Relaxed surfaces of LaCo10Ga3 (Fmm2)

Miller indices refer to the conventional cell with roughly a = 11.3 Å, b = 11.4 Å, c = 11.7 Å. A slab's termination, or an adsorbate's site, needn't be the most stable one. Unless it was free, the lattice is the bulk crystal's, which may come from another functional.

A (100) slab (40 Co, 12 Ga and 4 La atoms, net moment 53.5 μB), relaxed in RPBE:
56
Lattice="8.2115 0 0 -0.2215 8.2085 0 0 0 27.0497" pbc="T T F"
La 6.019 6.161 8.134
Ga 7.24 1.109 8.554
Ga 5.058 2.958 8.56
Co 0.973 5.212 8.735
Co 2.861 7.001 8.701
Co 0.385 7.498 9.344
Co 4.723 0.481 9.354
Co 7.566 3.561 9.398
Co 3.375 4.723 9.369
Ga 2.518 0.475 10.535
Co 3.683 2.615 10.645
Co 1.496 3.688 10.633
Co 5.514 4.462 10.631
Co 6.425 7.843 10.629
Co 0.316 1.573 10.654
Co 6.119 2.035 10.651
Co 1.919 6.127 10.705
Co 4.291 6.625 10.682
Ga 7.65 5.665 10.787
Co 3.363 4.717 11.945
Co 0.472 7.616 11.939
Co 4.68 0.562 11.976
Co 7.564 3.484 12.022
Ga 7.171 0.987 12.706
Ga 5.064 3.055 12.722
Co 2.88 7.129 12.74
Co 0.96 5.11 12.768
La 1.983 2.048 13.486
La 5.978 6.152 13.564
Co 5.177 1.006 14.282
Co 7.097 3.025 14.31
Ga 2.954 5.092 14.344
Ga 0.848 7.16 14.328
Co 3.348 7.588 15.028
Co 7.58 0.613 15.105
Co 4.689 3.512 15.11
Co 0.464 4.666 15.074
Ga 3.655 1.561 16.263
Co 6.136 2.023 16.344
Co 1.519 0.358 16.418
Co 0.296 2.521 16.368
Co 2.43 3.738 16.421
Co 4.311 5.677 16.396
Co 1.903 6.139 16.399
Co 7.678 6.719 16.405
Co 5.491 7.792 16.417
Ga 6.513 4.579 16.515
Co 7.592 0.619 17.681
Co 4.601 3.393 17.706
Co 0.506 4.585 17.695
Co 3.349 7.666 17.652
Co 5.19 1.108 18.315
Co 7.077 2.897 18.349
Ga 3.024 5.213 18.496
Ga 0.842 7.062 18.49
La 2.025 2.056 18.915

A (100) slab with O added as an adsorbate (40 Co, 12 Ga, 4 La and 1 O atoms, net moment 53.8 μB), relaxed in RPBE with the first 29 atoms held:
57
Lattice="8.2115 0 0 -0.2215 8.2085 0 0 0 27.0497" pbc="T T F"
La 6.019 6.161 6.884
Ga 7.24 1.109 7.304
Ga 5.058 2.958 7.31
Co 0.973 5.212 7.485
Co 2.861 7.001 7.451
Co 4.723 0.481 8.104
Co 7.566 3.561 8.148
Co 3.375 4.723 8.119
Co 0.385 7.498 8.094
Ga 2.518 0.475 9.285
Co 0.316 1.573 9.404
Co 6.119 2.035 9.401
Co 3.683 2.615 9.395
Co 1.496 3.688 9.383
Co 5.514 4.462 9.381
Co 4.291 6.625 9.432
Co 6.425 7.843 9.379
Ga 7.65 5.665 9.537
Co 1.919 6.127 9.455
Co 4.68 0.562 10.726
Co 3.363 4.717 10.695
Co 0.472 7.616 10.689
Co 7.564 3.484 10.772
Ga 7.171 0.987 11.456
Ga 5.064 3.055 11.472
Co 0.96 5.11 11.518
Co 2.88 7.129 11.49
La 1.983 2.048 12.236
La 5.978 6.152 12.314
Co 5.175 1.02 13.037
Co 7.103 3.027 13.06
Ga 2.952 5.095 13.092
Ga 0.85 7.156 13.08
Co 0.469 4.666 13.832
Co 3.346 7.605 13.774
Co 7.579 0.611 13.856
Co 4.692 3.507 13.862
Ga 3.636 1.569 15.049
Co 1.519 0.365 15.13
Co 6.137 2.03 15.091
Co 0.325 2.518 15.091
Co 4.36 5.685 15.08
Co 5.495 7.797 15.15
Co 2.437 3.766 15.193
Co 1.906 6.121 15.164
Co 7.696 6.684 15.172
Ga 6.55 4.53 15.289
Co 7.59 0.592 16.38
Co 4.598 3.384 16.446
Co 3.376 7.648 16.379
Co 0.519 4.654 16.554
Co 5.216 1.092 17.06
Co 7.011 2.829 17.195
Ga 3.203 5.289 17.227
Ga 0.923 7.156 17.214
La 1.945 2.15 17.813
O 0.253 3.554 18.118
